Relaxed structures from a DFT study of an adlayer of CH3O on Si-terminated CoSi2(111)

They can include metastable forms and reference structures, such as a clean host or a free molecule. Learned potentials proposed many of the starting structures, and made any amorphous part.

A slab (C11Co36H33O11Si72), relaxed in rev-vdW-DF2 with the first 54 atoms held:
163
Lattice="11.3475 0 0 -5.6737 9.8272 0 0 0 27.5" pbc="T T F"
Si 0 2.184 6
Si 3.783 2.184 6
Si 7.565 2.184 6
Si -1.891 5.46 6
Si 1.891 5.46 6
Si 5.674 5.46 6
Si -3.782 8.735 6
Si 0 8.735 6
Si 3.783 8.735 6
Co 1.891 1.092 6.772
Co 5.674 1.092 6.772
Co 9.456 1.092 6.772
Co 0 4.368 6.772
Co 3.783 4.368 6.772
Co 7.565 4.368 6.772
Co -1.891 7.643 6.772
Co 1.891 7.643 6.772
Co 5.674 7.643 6.772
Si 0 0 7.544
Si 3.783 0 7.544
Si 7.565 0 7.544
Si -1.891 3.276 7.544
Si 1.891 3.276 7.544
Si 5.674 3.276 7.544
Si -3.783 6.552 7.544
Si 0 6.552 7.544
Si 3.783 6.552 7.544
Si 1.891 1.092 9.088
Si 5.674 1.092 9.088
Si 9.456 1.092 9.088
Si 0 4.368 9.088
Si 3.783 4.368 9.088
Si 7.565 4.368 9.088
Si -1.891 7.643 9.088
Si 1.891 7.643 9.088
Si 5.674 7.643 9.088
Co 0 0 9.861
Co 3.783 0 9.861
Co 7.565 0 9.861
Co -1.891 3.276 9.861
Co 1.891 3.276 9.861
Co 5.674 3.276 9.861
Co -3.783 6.552 9.861
Co 0 6.552 9.861
Co 3.783 6.552 9.861
Si 0 2.184 10.633
Si 3.783 2.184 10.633
Si 7.565 2.184 10.633
Si -1.891 5.46 10.633
Si 1.891 5.46 10.633
Si 5.674 5.46 10.633
Si -3.782 8.735 10.633
Si 0 8.735 10.633
Si 3.783 8.735 10.633
Si 5.66 3.271 12.136
Si 3.783 6.513 12.141
Si 1.877 9.79 12.128
Si 0.042 0 12.175
Si 1.872 3.228 12.185
Si -1.853 3.269 12.174
Si -0.018 6.48 12.18
Si -3.728 6.592 12.178
Si -1.948 9.814 12.19
Co 7.524 2.137 12.944
Co 3.774 2.212 12.944
Co 1.919 5.399 12.937
Co 5.685 5.459 12.895
Co -0.044 8.682 12.911
Co 3.744 8.692 12.955
Co 0.007 2.148 13.121
Co -1.904 5.435 13.105
Co -3.79 8.767 13.198
Si 5.619 1.046 13.494
Si 9.42 1.059 13.489
Si 7.52 4.335 13.481
Si 1.85 7.597 13.524
Si 5.649 7.606 13.511
Si 0.047 4.389 13.731
Si 3.857 4.385 13.725
Si -1.868 7.649 13.728
Si 1.996 1.155 13.861
Si 7.982 2.39 15.23
Si 2.244 5.675 15.232
Si 0.368 8.895 15.246
Si 4.23 8.968 15.218
Si 4.096 2.347 15.288
Si 5.868 5.557 15.272
Si 0.443 2.465 15.417
Si -1.432 5.659 15.445
Si -3.363 9.063 15.535
Co 6.077 1.293 15.627
Co 9.911 1.343 15.629
Co 7.93 4.612 15.621
Co 6.133 7.803 15.661
Co 2.362 7.887 15.691
Co 0.464 4.596 16.045
Co -1.526 7.841 15.965
Co 4.02 4.504 16.056
Co 2.252 1.387 16.222
Si 7.988 0.25 16.535
Si 0.264 0.145 16.636
Si 6.165 3.435 16.605
Si -1.562 3.48 16.64
Si 4.318 0.255 16.714
Si -3.439 6.68 16.721
Si 0.542 6.845 16.701
Si 4.21 6.883 16.671
Si 1.481 3.982 17.915
O 3.119 4.504 17.918
O 1.798 2.296 18.133
O 7.815 0.595 18.155
O 6.269 3.039 18.204
O -1.805 3.596 18.284
O 7.73 6.194 18.299
O 4.561 6.82 18.301
O -5.659 9.809 18.282
O 4.187 0.071 18.375
O 0.62 7.138 18.354
H -3.806 8.975 18.779
H -0.744 1.894 18.887
H 4.155 3.012 18.936
H -1.319 7.644 18.879
H 6.127 7.895 18.9
C 3.913 4.074 19.028
H 4.824 4.664 18.988
H -0.928 5.893 19.004
H 5.897 1.019 19.074
C -0.545 6.913 19.149
C -4.869 8.913 19.06
H 2.078 8.643 19.204
C -1.452 2.634 19.274
H 7.76 3.961 19.284
C 2.542 9.634 19.259
H 3.637 9.56 19.279
C 5.056 0.431 19.446
H 2.482 0.853 19.418
C 6.837 3.402 19.438
O 0.891 4.383 19.401
H 2.819 6.754 19.444
C 1.916 1.78 19.474
C 3.901 6.915 19.549
H 8.998 2.103 19.601
C -3.465 6.422 19.678
H 0.922 1.598 19.898
H -3.072 7.423 19.904
H -0.246 9.345 19.933
H 7.046 2.481 20.004
H 6.136 4.003 20.044
H 3.387 4.273 19.97
H 4.088 7.898 19.997
H 2.45 2.479 20.125
H -1.012 3.165 20.13
H -2.77 5.676 20.098
H -4.972 9.192 20.122
H 7.876 0.305 20.185
H 4.486 1.015 20.189
H 4.322 6.167 20.235
H 6.907 6.306 20.177
H -0.269 7.051 20.207
C 1.101 4.738 20.737
H 1.651 5.69 20.827
H 0.123 4.866 21.231
H 1.656 3.959 21.292

A slab (C13Co36H39O13Si72), relaxed in rev-vdW-DF2 with the first 54 atoms held:
173
Lattice="11.3475 0 0 -5.6737 9.8272 0 0 0 27.5" pbc="T T F"
Si 0 2.184 6
Si 3.783 2.184 6
Si 7.565 2.184 6
Si -1.891 5.46 6
Si 1.891 5.46 6
Si 5.674 5.46 6
Si -3.782 8.735 6
Si 0 8.735 6
Si 3.783 8.735 6
Co 1.891 1.092 6.772
Co 5.674 1.092 6.772
Co 9.456 1.092 6.772
Co 0 4.368 6.772
Co 3.783 4.368 6.772
Co 7.565 4.368 6.772
Co -1.891 7.643 6.772
Co 1.891 7.643 6.772
Co 5.674 7.643 6.772
Si 0 0 7.544
Si 3.783 0 7.544
Si 7.565 0 7.544
Si -1.891 3.276 7.544
Si 1.891 3.276 7.544
Si 5.674 3.276 7.544
Si -3.783 6.552 7.544
Si 0 6.552 7.544
Si 3.783 6.552 7.544
Si 1.891 1.092 9.088
Si 5.674 1.092 9.088
Si 9.456 1.092 9.088
Si 0 4.368 9.088
Si 3.783 4.368 9.088
Si 7.565 4.368 9.088
Si -1.891 7.643 9.088
Si 1.891 7.643 9.088
Si 5.674 7.643 9.088
Co 0 0 9.861
Co 3.783 0 9.861
Co 7.565 0 9.861
Co -1.891 3.276 9.861
Co 1.891 3.276 9.861
Co 5.674 3.276 9.861
Co -3.783 6.552 9.861
Co 0 6.552 9.861
Co 3.783 6.552 9.861
Si 0 2.184 10.633
Si 3.783 2.184 10.633
Si 7.565 2.184 10.633
Si -1.891 5.46 10.633
Si 1.891 5.46 10.633
Si 5.674 5.46 10.633
Si -3.782 8.735 10.633
Si 0 8.735 10.633
Si 3.783 8.735 10.633
Si 1.912 9.794 12.129
Si 0.057 0.019 12.165
Si 1.983 3.225 12.192
Si -1.847 3.31 12.162
Si 5.677 3.283 12.182
Si 0.006 6.506 12.156
Si 3.807 6.499 12.164
Si -3.796 6.59 12.194
Si -1.915 9.815 12.201
Co 0.068 2.22 12.929
Co 7.629 2.166 12.932
Co 1.899 5.395 12.921
Co -1.888 5.492 12.941
Co 3.83 8.707 12.877
Co 5.678 5.45 12.973
Co 0.027 8.663 13
Co -3.813 8.777 13.085
Co 3.817 2.174 13.203
Si 5.739 1.051 13.471
Si 9.541 1.08 13.474
Si 1.953 7.58 13.501
Si -0.015 4.383 13.742
Si 7.579 4.377 13.664
Si -1.947 7.643 13.741
Si 3.764 4.435 13.809
Si 5.627 7.645 13.791
Si 1.855 1.122 13.88
Si -0.135 2.257 15.246
Si 7.321 2.307 15.224
Si -1.93 5.562 15.241
Si 1.725 5.564 15.244
Si 3.61 8.758 15.187
Si 5.589 5.482 15.253
Si -0.385 8.936 15.283
Si -4.025 8.891 15.416
Si 3.355 2.537 15.478
Co 9.195 1.126 15.63
Co 5.264 1.327 15.594
Co 1.547 7.871 15.652
Co 7.552 4.414 15.923
Co -2.126 7.68 16.049
Co -0.119 4.453 16.1
Co 5.305 7.612 16.102
Co 1.638 1.186 16.247
Co 3.671 4.712 16.166
Si 7.166 0.211 16.494
Si 9.369 3.163 16.65
Si 5.558 3.338 16.646
Si 10.932 0.07 16.736
Si 7.361 6.594 16.688
Si -0.062 6.706 16.791
Si 3.205 6.94 16.855
Si 3.748 0.569 17.114
O 7.785 5.289 17.781
O -1.975 8.78 17.797
O 6.262 7.266 17.873
Si 0.993 3.937 17.964
O 6.848 0.588 18.094
O 1.253 2.253 18.15
O 2.628 4.501 18.063
O 8.87 2.698 18.175
O 5.693 3.513 18.266
O 10.674 0.222 18.381
H -1.973 6.452 18.354
O 0.257 7.048 18.418
H -3.937 9.058 18.388
H -1.679 4.739 18.512
O 3.283 7.242 18.494
O 3.955 1.326 18.606
C -2.445 5.507 18.619
H 5.642 5.522 18.802
C -2.999 8.669 18.793
H 2.856 9.654 19.018
C 5.943 6.536 19.059
H -3.132 7.626 19.058
H 3.717 3.161 19.203
H 1.359 8.704 19.178
C 1.774 9.708 19.157
C 3.334 4.173 19.281
H 1.654 0.704 19.43
H 4.161 4.866 19.385
C 1.429 1.756 19.482
H -0.909 2.399 19.472
H 6.867 2.375 19.508
C 9.365 2.562 19.48
C 6.408 3.363 19.454
H 7.188 4.122 19.534
O 0.389 4.353 19.474
H 5.152 7.054 19.583
C 5.083 9.447 19.65
H -2.784 5.543 19.671
H 1.95 6.217 19.693
H 6.822 6.501 19.722
C -0.337 7.141 19.697
H -1.125 7.893 19.72
H -2.717 9.2 19.705
H -0.698 9.724 19.73
C 4.502 0.878 19.823
C 2.793 6.904 19.767
H 4.329 8.667 19.752
H 6.07 9.007 19.849
H 8.875 1.706 19.959
H 2.244 2.258 20.004
H -0.742 6.186 20.037
H 7.222 0.393 20.109
H 0.515 1.882 20.065
H 9.148 3.455 20.09
H 2.672 4.293 20.143
H 5.257 1.58 20.177
H 5.708 3.504 20.302
H 2.479 7.81 20.304
H 10.564 0.382 20.42
H 3.586 6.444 20.378
H 0.429 7.451 20.423
H 3.717 0.831 20.605
C 0.465 4.317 20.879
H 1.048 3.466 21.264
H -0.556 4.24 21.296
H 0.916 5.242 21.276

A slab (C13Co36H39O13Si72), relaxed in rev-vdW-DF2 with the first 54 atoms held:
173
Lattice="11.3475 0 0 -5.6737 9.8272 0 0 0 27.5" pbc="T T F"
Si 0 2.184 6
Si 3.783 2.184 6
Si 7.565 2.184 6
Si -1.891 5.46 6
Si 1.891 5.46 6
Si 5.674 5.46 6
Si -3.782 8.735 6
Si 0 8.735 6
Si 3.783 8.735 6
Co 1.891 1.092 6.772
Co 5.674 1.092 6.772
Co 9.456 1.092 6.772
Co 0 4.368 6.772
Co 3.783 4.368 6.772
Co 7.565 4.368 6.772
Co -1.891 7.643 6.772
Co 1.891 7.643 6.772
Co 5.674 7.643 6.772
Si 0 0 7.544
Si 3.783 0 7.544
Si 7.565 0 7.544
Si -1.891 3.276 7.544
Si 1.891 3.276 7.544
Si 5.674 3.276 7.544
Si -3.783 6.552 7.544
Si 0 6.552 7.544
Si 3.783 6.552 7.544
Si 1.891 1.092 9.088
Si 5.674 1.092 9.088
Si 9.456 1.092 9.088
Si 0 4.368 9.088
Si 3.783 4.368 9.088
Si 7.565 4.368 9.088
Si -1.891 7.643 9.088
Si 1.891 7.643 9.088
Si 5.674 7.643 9.088
Co 0 0 9.861
Co 3.783 0 9.861
Co 7.565 0 9.861
Co -1.891 3.276 9.861
Co 1.891 3.276 9.861
Co 5.674 3.276 9.861
Co -3.783 6.552 9.861
Co 0 6.552 9.861
Co 3.783 6.552 9.861
Si 0 2.184 10.633
Si 3.783 2.184 10.633
Si 7.565 2.184 10.633
Si -1.891 5.46 10.633
Si 1.891 5.46 10.633
Si 5.674 5.46 10.633
Si -3.782 8.735 10.633
Si 0 8.735 10.633
Si 3.783 8.735 10.633
Si 0.052 0.037 12.143
Si -1.875 3.283 12.17
Si 1.936 3.302 12.178
Si 5.691 3.325 12.194
Si -0.003 6.504 12.169
Si 3.808 6.518 12.172
Si 7.567 6.522 12.173
Si -1.868 9.823 12.158
Si 1.86 9.818 12.151
Co 3.815 2.189 12.887
Co 7.553 2.18 12.919
Co -3.749 8.752 12.911
Co 3.8 8.805 12.937
Co 0.07 2.209 12.998
Co -1.908 5.468 12.997
Co -0.051 8.689 12.978
Co 1.927 5.46 13.098
Co 5.692 5.475 13.135
Si 9.477 1.156 13.541
Si 1.888 7.679 13.501
Si 5.693 7.709 13.53
Si -0.022 4.374 13.649
Si 1.965 1.079 13.742
Si 5.693 1.06 13.675
Si 3.797 4.295 13.819
Si 7.607 4.287 13.794
Si -1.939 7.613 13.795
Si 3.895 2.027 15.118
Si 7.614 1.85 15.225
Si 3.714 8.29 15.155
Si -3.837 8.655 15.172
Si 0.084 1.796 15.304
Si -2.028 5.505 15.32
Si -0.055 8.464 15.325
Si 1.806 4.995 15.395
Si 5.758 4.977 15.412
Co 9.525 0.608 15.722
Co 1.81 7.198 15.662
Co 5.686 7.257 15.721
Co -0.326 4.039 15.88
Co 5.607 0.819 16.016
Co 2.208 0.933 16.134
Co 7.778 3.895 16.115
Co 3.713 3.992 16.159
Co -2.081 7.607 16.183
Si 3.782 6.267 16.5
Si 1.905 9.439 16.549
Si -0.058 6.226 16.698
Si 9.572 2.502 16.943
Si 1.641 3.092 16.868
Si 5.224 9.167 17.089
Si 7.277 6.744 17.19
Si 6.221 2.529 17.335
O 1.048 0.099 17.546
Si 4.132 0.439 17.644
O 7.572 5.11 17.709
O 4.906 3.508 17.872
O -1.866 8.65 18.069
O 3.949 6.304 18.151
O 2.1 9.377 18.201
H -1.83 4.869 18.366
O -0.206 6.383 18.36
O 9.871 2.101 18.548
O 1.276 3.409 18.49
O 4.695 8.799 18.601
H 2.099 5.59 18.682
O 7.049 7.37 18.723
O 7.053 2.245 18.755
C 8.495 4.845 18.76
H 0.5 8.217 18.77
C 1.186 0.463 18.918
H 2.34 7.344 18.878
H 2.123 0.996 19.005
C 2.809 6.368 18.975
H 8.251 3.852 19.114
C 1.058 9.096 19.1
H 6.049 0.118 19.172
H 0.37 1.121 19.201
O 4.195 1.153 19.198
C 5.035 4.033 19.204
H 5.964 4.597 19.291
H 3.014 2.817 19.438
H 4.202 4.689 19.409
H -2.107 7.124 19.402
C -1.932 8.189 19.423
H -4.479 9.391 19.535
H -2.955 5.567 19.575
H 9.244 0.285 19.716
C 2.038 3.233 19.673
H -0.57 3.591 19.67
H 0.56 5.009 19.698
C 0.024 5.954 19.677
C -1.187 2.704 19.794
H 5.355 6.819 19.77
C 4.213 9.236 19.836
H 5.027 3.212 19.922
C 6.425 6.988 19.925
H -0.991 8.386 19.945
H 3.116 6.215 20.027
H -2.756 8.663 19.957
C 7.042 2.062 20.145
H 1.492 8.915 20.1
H 2.178 4.195 20.187
H -0.93 5.819 20.212
H 0.605 6.712 20.228
H 3.635 8.426 20.309
H 7.863 1.385 20.422
H -0.638 1.982 20.42
H 1.503 2.567 20.368
H 9.255 2.966 20.351
H 6.868 6.08 20.371
H 6.113 1.625 20.514
H 5.042 9.485 20.524
C 3.936 0.986 20.581
H 7.19 3.025 20.672
H 6.556 7.8 20.663
H 2.91 0.644 20.786
H 4.635 0.27 21.041
H 4.062 1.958 21.086

A slab (C13Co36H39O13Si72), relaxed in rev-vdW-DF2 with the first 54 atoms held:
173
Lattice="11.3475 0 0 -5.6737 9.8272 0 0 0 27.5" pbc="T T F"
Si 0 2.184 6
Si 3.783 2.184 6
Si 7.565 2.184 6
Si -1.891 5.46 6
Si 1.891 5.46 6
Si 5.674 5.46 6
Si -3.782 8.735 6
Si 0 8.735 6
Si 3.783 8.735 6
Co 1.891 1.092 6.772
Co 5.674 1.092 6.772
Co 9.456 1.092 6.772
Co 0 4.368 6.772
Co 3.783 4.368 6.772
Co 7.565 4.368 6.772
Co -1.891 7.643 6.772
Co 1.891 7.643 6.772
Co 5.674 7.643 6.772
Si 0 0 7.544
Si 3.783 0 7.544
Si 7.565 0 7.544
Si -1.891 3.276 7.544
Si 1.891 3.276 7.544
Si 5.674 3.276 7.544
Si -3.783 6.552 7.544
Si 0 6.552 7.544
Si 3.783 6.552 7.544
Si 1.891 1.092 9.088
Si 5.674 1.092 9.088
Si 9.456 1.092 9.088
Si 0 4.368 9.088
Si 3.783 4.368 9.088
Si 7.565 4.368 9.088
Si -1.891 7.643 9.088
Si 1.891 7.643 9.088
Si 5.674 7.643 9.088
Co 0 0 9.861
Co 3.783 0 9.861
Co 7.565 0 9.861
Co -1.891 3.276 9.861
Co 1.891 3.276 9.861
Co 5.674 3.276 9.861
Co -3.783 6.552 9.861
Co 0 6.552 9.861
Co 3.783 6.552 9.861
Si 0 2.184 10.633
Si 3.783 2.184 10.633
Si 7.565 2.184 10.633
Si -1.891 5.46 10.633
Si 1.891 5.46 10.633
Si 5.674 5.46 10.633
Si -3.782 8.735 10.633
Si 0 8.735 10.633
Si 3.783 8.735 10.633
Si -5.609 9.805 12.148
Si -1.882 3.329 12.171
Si 1.955 3.283 12.164
Si 5.711 3.258 12.202
Si 3.816 6.508 12.178
Si 7.565 6.536 12.192
Si 0.017 6.553 12.178
Si -1.879 9.816 12.185
Si 1.886 9.816 12.153
Co 0.072 2.215 12.89
Co 3.8 2.173 12.941
Co 3.822 8.714 12.925
Co 1.904 5.429 12.952
Co 5.691 5.433 12.996
Co -1.877 5.508 12.977
Co -3.771 8.713 12.96
Co 0.017 8.748 12.998
Co 7.593 2.155 13.06
Si 9.557 1.094 13.373
Si 1.918 7.614 13.573
Si 1.893 1.074 13.717
Si -0.008 4.369 13.711
Si 5.638 1.105 13.784
Si 3.795 4.361 13.783
Si 7.586 4.379 13.753
Si 5.68 7.614 13.754
Si -1.894 7.681 13.771
Si 0.014 2.195 15.185
Si 3.646 2.208 15.205
Si 3.74 8.648 15.229
Si -3.861 8.781 15.247
Si 1.815 5.387 15.275
Si 5.649 5.444 15.342
Si -1.862 5.61 15.283
Si -0.074 8.781 15.325
Si 7.35 2.237 15.366
Co 9.307 1.109 15.512
Co 1.806 7.626 15.797
Co 1.814 1.055 16.038
Co -0.116 4.33 16.048
Co 7.661 4.407 16.021
Co 5.422 1.144 16.106
Co 3.779 4.34 16.109
Co 5.596 7.634 16.071
Co -1.957 7.833 16.166
Si 7.54 0.018 16.496
Si 11.065 0.064 16.537
Si 9.444 3.047 16.705
Si 3.611 6.596 16.725
Si -0.008 6.572 16.824
Si -3.757 6.688 16.813
Si 5.779 3.355 16.87
O 1.535 1.952 17.841
Si 1.039 3.623 17.796
O 2.662 4.205 17.84
O 7.894 5.328 17.847
O 6.582 7.485 18.017
Si -1.982 8.951 17.972
O 7.648 0.288 18.15
O 10.697 0.394 18.13
O 4.603 0.489 18.335
O 9.031 2.817 18.282
H -1.455 5.003 18.372
O 3.776 6.643 18.392
O 6.151 3.05 18.468
O 0.482 6.482 18.454
H 3.796 2.649 18.565
H 2.253 8.153 18.711
H 1.541 0.16 18.828
C -2.375 5.439 18.773
C 3.466 3.643 18.872
H 4.424 8.412 18.898
H 0.632 8.773 18.946
H 4.324 4.299 18.977
H 5.823 5.811 19.01
H -2.221 6.49 19.002
C 1.688 9.033 19.008
C 1.613 1.224 19.059
C 6.3 6.768 19.227
C 4.744 9.395 19.232
O 0.486 3.811 19.363
O -2.574 8.479 19.452
H 6.087 1.137 19.572
H 2.56 1.438 19.569
C 9.33 2.409 19.575
H 2.337 5.817 19.61
C 5.061 0.792 19.665
H 0.784 1.477 19.725
H -1.006 2.009 19.657
H -2.635 4.918 19.704
C 3.277 6.369 19.673
H 9.627 0.022 19.835
C 6.394 3.497 19.769
H 2.928 3.601 19.828
H 7.014 4.394 19.784
H 7.234 6.602 19.774
C 0.015 6.711 19.759
H -0.687 7.55 19.816
H 8.605 1.638 19.875
H 5.638 7.357 19.861
H 5.636 9.3 19.875
H 1.926 9.322 20.047
H 4.447 1.584 20.115
H -0.482 5.82 20.166
H 3.113 7.309 20.227
H 6.915 2.711 20.333
H 9.246 3.256 20.279
H 5.458 3.716 20.318
H 4.014 5.787 20.252
H -0.646 9.733 20.309
H 0.869 6.95 20.413
C 0.788 3.792 20.737
C -2.841 8.774 20.804
H 2.858 0.024 21.023
H 1.338 2.886 21.046
H 1.384 4.669 21.041
H -3.839 8.39 21.066
H -0.158 3.817 21.306
H -2.097 8.269 21.447

A slab (C13Co36H39O13Si72), relaxed in rev-vdW-DF2 with the first 54 atoms held:
173
Lattice="11.3475 0 0 -5.6737 9.8272 0 0 0 27.5" pbc="T T F"
Si 0 2.184 6
Si 3.783 2.184 6
Si 7.565 2.184 6
Si -1.891 5.46 6
Si 1.891 5.46 6
Si 5.674 5.46 6
Si -3.782 8.735 6
Si 0 8.735 6
Si 3.783 8.735 6
Co 1.891 1.092 6.772
Co 5.674 1.092 6.772
Co 9.456 1.092 6.772
Co 0 4.368 6.772
Co 3.783 4.368 6.772
Co 7.565 4.368 6.772
Co -1.891 7.643 6.772
Co 1.891 7.643 6.772
Co 5.674 7.643 6.772
Si 0 0 7.544
Si 3.783 0 7.544
Si 7.565 0 7.544
Si -1.891 3.276 7.544
Si 1.891 3.276 7.544
Si 5.674 3.276 7.544
Si -3.783 6.552 7.544
Si 0 6.552 7.544
Si 3.783 6.552 7.544
Si 1.891 1.092 9.088
Si 5.674 1.092 9.088
Si 9.456 1.092 9.088
Si 0 4.368 9.088
Si 3.783 4.368 9.088
Si 7.565 4.368 9.088
Si -1.891 7.643 9.088
Si 1.891 7.643 9.088
Si 5.674 7.643 9.088
Co 0 0 9.861
Co 3.783 0 9.861
Co 7.565 0 9.861
Co -1.891 3.276 9.861
Co 1.891 3.276 9.861
Co 5.674 3.276 9.861
Co -3.783 6.552 9.861
Co 0 6.552 9.861
Co 3.783 6.552 9.861
Si 0 2.184 10.633
Si 3.783 2.184 10.633
Si 7.565 2.184 10.633
Si -1.891 5.46 10.633
Si 1.891 5.46 10.633
Si 5.674 5.46 10.633
Si -3.782 8.735 10.633
Si 0 8.735 10.633
Si 3.783 8.735 10.633
Si 0.042 0.008 12.165
Si 3.811 0.014 12.173
Si -1.88 3.26 12.197
Si 1.917 3.273 12.17
Si 5.705 3.267 12.18
Si -0.011 6.529 12.174
Si 3.801 6.549 12.166
Si -3.738 6.557 12.18
Si 1.862 9.813 12.174
Co 3.808 2.205 12.922
Co 5.705 5.462 12.895
Co -3.735 8.763 12.936
Co 3.793 8.772 12.908
Co 7.565 2.145 12.97
Co 0.052 2.158 12.985
Co 1.921 5.45 12.991
Co -0.04 8.698 13.017
Co -1.892 5.467 13.066
Si 0.02 4.346 13.602
Si 1.904 7.65 13.568
Si 5.691 7.662 13.609
Si 5.658 1.064 13.746
Si 9.489 1.1 13.728
Si 7.547 4.336 13.733
Si 3.829 4.387 13.729
Si 1.956 1.109 13.781
Si -1.938 7.649 13.851
Si 3.811 2.236 15.172
Si 5.698 5.58 15.178
Si -3.858 8.812 15.213
Si 3.673 8.757 15.191
Si 0.096 2.046 15.32
Si 7.49 2.088 15.257
Si 2.002 5.34 15.334
Si -2.066 5.615 15.398
Si -0.122 8.7 15.373
Co -0.043 4.34 15.824
Co 1.805 7.563 15.781
Co 5.605 7.731 15.863
Co 9.462 1.012 16.049
Co 7.359 4.21 16.023
Co 3.966 4.328 16.044
Co 5.515 1.048 16.119
Co 2.217 1.075 16.21
Co -2.117 7.75 16.247
Si 9.407 3.296 16.353
Si 3.77 6.646 16.595
Si -0.034 6.466 16.663
Si 1.814 9.728 16.689
Si 1.891 3.318 16.777
Si 7.157 7.013 17.249
Si 5.207 9.426 17.294
Si 6.093 2.737 17.445
O 0.941 0.525 17.725
O 7.242 5.32 17.712
Si 4.104 0.587 17.772
O 9.357 2.338 17.771
O 4.796 3.737 17.911
H -2.09 5.379 18.199
O -1.846 8.796 18.216
O -0.159 6.632 18.336
O 3.919 6.582 18.252
O 2.074 9.62 18.338
O 1.777 3.768 18.405
H -0.051 2.589 18.451
C 8.305 5.037 18.627
C -1.07 2.515 18.834
H 8.317 3.964 18.769
H 2.092 5.837 18.815
O -4.286 7.583 18.824
O 4.695 9.114 18.833
O 6.884 2.448 18.859
H 0.528 8.431 18.988
C 1.329 0.6 19.097
H 2.129 1.324 19.146
C 2.799 6.613 19.11
H 2.319 7.586 19.06
C 4.824 4.247 19.248
H 0.145 4.805 19.233
H 6.046 0.356 19.346
O 4.181 1.359 19.292
C 1.063 9.34 19.278
H -1.311 3.434 19.386
H 3.887 4.743 19.448
H 5.648 4.954 19.364
H -4.014 9.447 19.428
H 10.173 1.673 19.515
C -0.119 5.827 19.49
H -2.171 7.229 19.487
C -1.874 8.268 19.548
H 8.134 5.531 19.591
H 0.511 0.937 19.734
C 1.909 3.496 19.783
H 4.939 3.412 19.941
H 5.384 6.957 19.863
H 2.781 2.88 19.984
H -1.09 5.826 20.011
C 6.432 7.232 20.029
H -0.893 8.338 20.027
H 9.031 0.265 20.063
H 3.141 6.432 20.146
C 4.182 9.37 20.097
C 7.165 2.533 20.223
H 1.009 2.999 20.183
H 0.617 6.24 20.201
H -2.606 8.787 20.17
H 2.026 4.445 20.327
H 1.525 9.188 20.269
H 8.197 2.193 20.405
H 6.947 6.399 20.546
H 3.796 8.44 20.543
H 7.072 3.562 20.611
C 4.058 1.137 20.682
H 6.468 8.099 20.711
H 6.496 1.885 20.81
H 4.963 9.753 20.784
H 4.768 0.38 21.047
H 3.039 0.823 20.97
H 4.271 2.082 21.211
